Relaxed surfaces of Pt2GaNi (Fmmm)

Miller indices refer to the conventional cell with roughly a = 7.8 Å, b = 7.8 Å, c = 7.2 Å. A slab's termination, or an adsorbate's site, needn't be the most stable one. Unless it was free, the lattice is the bulk crystal's, which may come from another functional.

A (111) slab (4 Ga, 4 Ni and 8 Pt atoms, net moment 2.6 μB), relaxed in RPBE:
16
Lattice="5.3859 0 0 -2.4622 4.7996 0 0 0 21.1093" pbc="T T F"
Ga 3.134 2.998 7.054
Ni 1.74 0.639 7.16
Pt 0.457 3.007 7.34
Pt 4.43 0.591 7.372
Pt -1.331 4.116 9.339
Pt 2.64 1.684 9.381
Ga -0.04 1.713 9.554
Ni 1.395 4.049 9.578
Ni 3.991 2.55 11.531
Ga 2.502 0.087 11.556
Pt 5.208 0.116 11.728
Pt 1.331 2.484 11.77
Pt 3.419 1.209 13.738
Pt -0.457 3.592 13.769
Ni 0.722 1.161 13.95
Ga 2.252 3.601 14.055

A (111) slab with H added as an adsorbate (4 Ga, 1 H, 4 Ni and 8 Pt atoms, net moment 1.9 μB), relaxed in RPBE with the first 8 atoms held:
17
Lattice="5.3859 0 0 -2.4622 4.7996 0 0 0 21.1093" pbc="T T F"
Ga 3.134 2.998 5.804
Ni 1.74 0.639 5.91
Pt 4.43 0.591 6.122
Pt 0.457 3.007 6.09
Pt 2.64 1.684 8.131
Pt -1.331 4.116 8.089
Ga -0.04 1.713 8.304
Ni 1.395 4.049 8.328
Ga 2.496 0.086 10.343
Ni 3.996 2.549 10.308
Pt 5.199 0.118 10.456
Pt 1.33 2.484 10.499
Pt 3.524 1.153 12.557
Pt -0.351 3.51 12.586
Ni 0.811 1.098 12.694
Ga 2.374 3.535 12.755
H 2.19 0.31 13.51

A (111) slab with H added as an adsorbate (4 Ga, 1 H, 4 Ni and 8 Pt atoms, net moment 1.5 μB), relaxed in RPBE with the first 8 atoms held:
17
Lattice="5.3859 0 0 -2.4622 4.7996 0 0 0 21.1093" pbc="T T F"
Ga 3.134 2.998 5.804
Ni 1.74 0.639 5.91
Pt 4.43 0.591 6.122
Pt 0.457 3.007 6.09
Pt 2.64 1.684 8.131
Pt -1.331 4.116 8.089
Ga -0.04 1.713 8.304
Ni 1.395 4.049 8.328
Ga 2.509 0.09 10.297
Ni 3.976 2.547 10.289
Pt 5.2 0.118 10.485
Pt 1.306 2.5 10.526
Pt 3.208 1.305 12.551
Pt -0.649 3.731 12.574
Ni 0.555 1.256 12.728
Ga 2.033 3.733 12.809
H -0.774 2.116 13.42
